Relaxed surfaces of Bi5O7I (C2/m)

Miller indices refer to the conventional cell with roughly a = 18.6 Å, b = 4.2 Å, c = 13.2 Å, beta = 106.6°. A slab's termination, or an adsorbate's site, needn't be the most stable one. Unless it was free, the lattice is the bulk crystal's, which may come from another functional.

A (001) slab (10 Bi, 2 I and 14 O atoms), relaxed in r2SCAN+rVV10:
26
Lattice="4.1999 0 0 -2.0999 9.0035 0 0 0 23.9723" pbc="T T F"
O 0 7.377 7.091
Bi -0.001 5.252 7.227
Bi 2.1 8.176 7.281
I 2.1 2.191 7.371
O 2.1 5.968 7.653
O 0 5.04 9.345
O 2.1 8.266 9.348
Bi 0 3.045 10.212
Bi 2.1 6.23 10.308
Bi 2.1 0.209 10.869
O 2.1 3.575 10.85
O 0 7.14 11.209
O 0 0.458 11.706
O 0 3.609 12.266
O 2.1 5.93 12.763
O 2.1 0.491 13.122
Bi 2.1 3.858 13.103
Bi 0 6.84 13.664
Bi 0 1.022 13.76
O 0 4.804 14.624
O 2.1 8.03 14.627
O 0 7.102 16.319
I 2.099 1.876 16.601
Bi 0 4.894 16.691
Bi 2.101 7.818 16.745
O 2.1 5.693 16.881

A (20-1) slab (20 Bi, 4 I and 28 O atoms), relaxed in r2SCAN+rVV10:
52
Lattice="4.1999 0 0 2.0999 13.3719 0 0 0 29.2836" pbc="T T F"
Bi 4.2 6.197 7.2
Bi 2.1 10.05 7.365
O 4.2 10.86 7.546
O 4.2 8.199 7.703
Bi 4.2 12.967 7.727
O 2.1 5.9 7.845
O 2.1 12.21 7.974
I 4.2 2.585 8.179
O 4.2 5.894 9.348
O 2.1 9.524 9.386
Bi 2.1 5.171 9.84
O 4.2 13.016 9.859
Bi 4.2 8.405 9.959
Bi 2.1 11.712 10.688
O 2.1 7.083 10.82
Bi 2.1 1.509 10.954
O 4.2 10.526 11.232
O 4.2 0.728 11.396
O 4.2 7.886 12.716
I 4.2 4.052 12.767
O 2.1 0.711 12.927
O 2.1 11.771 12.943
Bi 2.1 7.117 12.985
O 2.1 9.194 13.307
Bi 4.2 10.076 13.289
Bi 4.2 0.358 13.6
Bi 2.1 2.966 15.684
Bi 4.2 6.62 15.995
O 2.1 7.502 15.977
O 2.1 4.925 16.341
Bi 2.1 9.579 16.298
O 4.2 2.613 16.357
I 4.2 12.644 16.517
O 4.2 8.81 16.567
O 2.1 2.596 17.888
O 4.2 6.17 18.052
Bi 4.2 1.815 18.33
O 2.1 9.613 18.464
Bi 2.1 4.984 18.595
Bi 4.2 8.291 19.324
O 4.2 3.68 19.425
Bi 2.1 11.525 19.444
O 2.1 7.172 19.897
O 4.2 10.802 19.936
I 2.1 0.739 21.105
O 2.1 4.486 21.31
O 2.1 10.796 21.438
Bi 4.2 3.729 21.556
O 4.2 8.497 21.581
O 4.2 5.835 21.737
Bi 2.1 6.646 21.919
Bi 4.2 10.499 22.083

A (10-1) slab (20 Bi, 4 I and 28 O atoms), relaxed in r2SCAN+rVV10 with the first 26 atoms held:
52
Lattice="4.1999 0 0 0 18.6753 0 0 0 29.5374" pbc="T T F"
I 2.1 0.373 12.378
O 0 15.542 12.718
Bi 2.1 8.93 12.757
O 0 12.745 12.786
Bi 2.1 14.013 12.841
O 0 9.705 12.904
Bi 2.1 4.117 13.221
O 0 3.471 13.627
O 2.1 10.672 13.92
Bi 0 11.402 14.368
O 2.1 15.886 14.543
Bi 0 16.743 14.485
O 2.1 5.573 14.668
O 2.1 13.102 14.87
O 2.1 2.789 14.994
Bi 0 1.932 15.052
Bi 0 7.274 15.169
O 2.1 8.003 15.618
O 0 15.205 15.91
Bi 2.1 14.558 16.316
O 0 8.97 16.634
Bi 2.1 4.662 16.697
O 0 3.134 16.82
O 0 5.93 16.751
Bi 2.1 9.745 16.78
I 2.1 18.302 17.159
Bi 0 10.666 7.206
O 2.1 9.971 7.517
O 0 12.19 8.578
O 0 9.315 8.867
Bi 2.1 8.502 9.126
Bi 2.1 14.086 9.147
O 0 14.621 9.752
O 2.1 15.724 10.62
Bi 0 11.448 10.695
O 2.1 12.643 10.671
O 2.1 9.834 10.771
Bi 0 16.496 10.812
I 0 6.433 11.13
I 0 12.243 18.407
Bi 0 2.179 18.726
Bi 0 7.227 18.842
O 2.1 8.841 18.767
O 2.1 2.952 18.917
O 2.1 6.032 18.866
O 0 4.054 19.785
Bi 2.1 4.589 20.39
Bi 2.1 10.173 20.411
O 0 9.36 20.67
O 0 6.486 20.96
O 2.1 8.704 22.021
Bi 0 8.01 22.332

A (20-1) slab (30 Bi, 6 I and 42 O atoms), relaxed in r2SCAN+rVV10 with the first 28 atoms held:
78
Lattice="4.1999 0 0 2.0999 13.3719 0 0 0 37.651" pbc="T T F"
Bi 4.2 0.337 13.686
Bi 2.1 2.987 15.597
Bi 4.2 6.682 15.925
O 2.1 7.536 15.999
O 4.2 2.591 16.25
O 2.1 4.937 16.238
Bi 2.1 9.614 16.258
O 4.2 8.855 16.474
I 4.2 12.634 16.521
O 2.1 2.595 17.778
O 4.2 6.19 17.941
Bi 4.2 1.854 18.213
O 2.1 9.652 18.396
Bi 2.1 5.032 18.46
Bi 4.2 8.34 19.191
O 4.2 3.72 19.255
Bi 2.1 11.517 19.438
O 2.1 7.182 19.71
O 4.2 10.777 19.873
I 2.1 0.737 21.13
O 2.1 4.517 21.177
Bi 4.2 3.758 21.393
O 4.2 8.435 21.413
O 2.1 10.78 21.401
O 4.2 5.836 21.652
Bi 2.1 6.69 21.726
Bi 4.2 10.385 22.054
Bi 2.1 13.035 23.965
Bi 4.2 6.246 7.168
Bi 2.1 10.101 7.375
O 4.2 10.907 7.57
O 4.2 8.242 7.683
O 2.1 5.925 7.804
Bi 4.2 13.011 7.779
O 2.1 12.251 8.022
I 4.2 2.599 8.232
O 4.2 5.922 9.31
O 2.1 9.549 9.387
Bi 2.1 5.185 9.794
Bi 4.2 8.434 9.947
O 4.2 13.039 9.913
Bi 2.1 11.74 10.722
O 2.1 7.095 10.787
Bi 2.1 1.522 11.034
O 4.2 10.541 11.239
O 4.2 0.727 11.47
I 4.2 4.072 12.73
O 4.2 7.887 12.671
Bi 2.1 7.113 12.942
O 2.1 0.728 13.01
O 2.1 11.763 12.986
O 2.1 9.183 13.299
Bi 4.2 10.068 13.288
Bi 2.1 3.304 24.363
O 4.2 4.189 24.352
O 4.2 12.644 24.641
O 4.2 1.609 24.665
Bi 4.2 6.259 24.709
I 2.1 9.3 24.921
O 2.1 5.485 24.98
O 2.1 12.645 26.181
O 2.1 2.831 26.412
Bi 4.2 11.85 26.617
Bi 4.2 1.632 26.929
O 4.2 6.277 26.864
O 2.1 0.333 27.738
Bi 2.1 4.938 27.704
Bi 4.2 8.187 27.857
O 4.2 3.823 28.264
O 2.1 7.45 28.341
I 2.1 10.773 29.419
O 4.2 1.121 29.629
O 4.2 7.447 29.847
Bi 2.1 0.361 29.872
O 2.1 5.13 29.968
O 2.1 2.465 30.081
Bi 4.2 3.271 30.276
Bi 2.1 7.126 30.483
